Relaxed structures from a DFT study of cyclo[C(CHCH3)CHCHCHCH] adsorbed on Ru(0001)

They can include metastable forms and reference structures, such as a clean host or a free molecule. Learned potentials proposed many of the starting structures, and made any amorphous part.

A slab (C7H8Ru64), relaxed in rev-vdW-DF2 with the first 32 atoms held:
79
Lattice="10.8425 0 0 -5.4212 9.3898 0 0 0 22.5" pbc="T T F"
Ru 0 1.565 6
Ru 2.711 1.565 6
Ru 5.421 1.565 6
Ru 8.132 1.565 6
Ru -1.355 3.912 6
Ru 1.355 3.912 6
Ru 4.066 3.912 6
Ru 6.777 3.912 6
Ru -2.711 6.26 6
Ru 0 6.26 6
Ru 2.711 6.26 6
Ru 5.421 6.26 6
Ru -4.066 8.607 6
Ru -1.355 8.607 6
Ru 1.355 8.607 6
Ru 4.066 8.607 6
Ru 1.355 0.783 8.138
Ru 4.066 0.783 8.138
Ru 6.777 0.783 8.138
Ru 9.487 0.783 8.138
Ru 0 3.13 8.138
Ru 2.711 3.13 8.138
Ru 5.421 3.13 8.138
Ru 8.132 3.13 8.138
Ru -1.355 5.477 8.138
Ru 1.355 5.477 8.138
Ru 4.066 5.477 8.138
Ru 6.777 5.477 8.138
Ru -2.711 7.825 8.138
Ru 0 7.825 8.138
Ru 2.711 7.825 8.138
Ru 5.421 7.825 8.138
Ru 0.012 6.253 10.245
Ru 0.009 1.56 10.285
Ru 2.716 1.564 10.275
Ru 5.425 1.561 10.271
Ru 8.132 1.564 10.274
Ru -1.346 3.904 10.261
Ru 1.364 3.911 10.263
Ru 4.066 3.912 10.264
Ru 6.782 3.91 10.267
Ru -2.712 6.26 10.257
Ru 2.712 6.252 10.267
Ru 5.426 6.256 10.274
Ru -4.055 8.601 10.272
Ru -1.356 8.607 10.258
Ru 1.366 8.604 10.261
Ru 4.075 8.603 10.283
Ru 1.347 0.793 12.329
Ru 4.07 0.825 12.329
Ru 6.793 0.803 12.325
Ru 9.486 0.783 12.329
Ru 0.019 3.091 12.325
Ru 2.727 3.129 12.33
Ru 5.425 3.135 12.338
Ru 8.12 3.108 12.323
Ru -1.372 5.45 12.322
Ru 4.079 5.467 12.333
Ru 6.736 5.455 12.323
Ru 0.029 7.849 12.328
Ru 2.756 7.832 12.323
Ru 5.414 7.818 12.331
Ru 1.348 5.485 12.432
Ru -2.71 7.837 12.393
C -1.129 5.542 14.45
C 0.297 5.184 14.525
C 1.073 6.385 14.533
C -1.215 7.004 14.455
C 0.146 7.536 14.463
C -2.441 7.77 14.569
H 3.814 0.4 14.765
H 0.645 4.231 14.924
H -1.894 4.934 14.938
H -3.284 7.163 14.93
H 2.068 6.459 14.972
H 0.387 8.479 14.958
H 2.091 0.262 15.179
C -2.365 9.127 15.237
H -2.084 9.037 16.304

A slab (C7H8Ru64), relaxed in rev-vdW-DF2 with the first 32 atoms held:
79
Lattice="10.8425 0 0 -5.4212 9.3898 0 0 0 22.5" pbc="T T F"
Ru 0 1.565 6
Ru 2.711 1.565 6
Ru 5.421 1.565 6
Ru 8.132 1.565 6
Ru -1.355 3.912 6
Ru 1.355 3.912 6
Ru 4.066 3.912 6
Ru 6.777 3.912 6
Ru -2.711 6.26 6
Ru 0 6.26 6
Ru 2.711 6.26 6
Ru 5.421 6.26 6
Ru -4.066 8.607 6
Ru -1.355 8.607 6
Ru 1.355 8.607 6
Ru 4.066 8.607 6
Ru 1.355 0.783 8.138
Ru 4.066 0.783 8.138
Ru 6.777 0.783 8.138
Ru 9.487 0.783 8.138
Ru 0 3.13 8.138
Ru 2.711 3.13 8.138
Ru 5.421 3.13 8.138
Ru 8.132 3.13 8.138
Ru -1.355 5.477 8.138
Ru 1.355 5.477 8.138
Ru 4.066 5.477 8.138
Ru 6.777 5.477 8.138
Ru -2.711 7.825 8.138
Ru 0 7.825 8.138
Ru 2.711 7.825 8.138
Ru 5.421 7.825 8.138
Ru 2.724 6.253 10.238
Ru -0.001 1.565 10.276
Ru 2.719 1.557 10.278
Ru 5.427 1.561 10.276
Ru 8.135 1.56 10.27
Ru -1.349 3.91 10.271
Ru 1.364 3.899 10.262
Ru 4.073 3.916 10.262
Ru 6.78 3.911 10.264
Ru -2.705 6.256 10.277
Ru -0.005 6.257 10.261
Ru 5.422 6.252 10.262
Ru -4.056 8.602 10.277
Ru -1.346 8.603 10.273
Ru 1.356 8.613 10.258
Ru 4.082 8.605 10.258
Ru 1.349 0.777 12.332
Ru 4.057 0.789 12.327
Ru 6.773 0.821 12.329
Ru 9.502 0.799 12.325
Ru -0.01 3.106 12.325
Ru 2.717 3.089 12.326
Ru 5.437 3.123 12.326
Ru 8.129 3.13 12.337
Ru -1.393 5.459 12.328
Ru 1.329 5.462 12.324
Ru 6.783 5.474 12.33
Ru -2.726 7.827 12.329
Ru 2.718 7.847 12.321
Ru 5.462 7.839 12.321
Ru 4.063 5.465 12.399
Ru 0.007 7.821 12.424
C 1.189 5.751 14.465
C 2.549 6.288 14.459
C 0.261 6.898 14.527
C 2.457 7.751 14.452
C 1.03 8.101 14.521
C 3.777 5.524 14.573
H 2.943 3.503 14.755
H 4.617 6.132 14.942
H 3.218 8.36 14.948
H 0.673 9.053 14.918
H 0.95 4.804 14.953
H -0.741 6.821 14.951
H 4.66 3.642 15.19
C 3.694 4.166 15.238
H 3.399 4.253 16.302
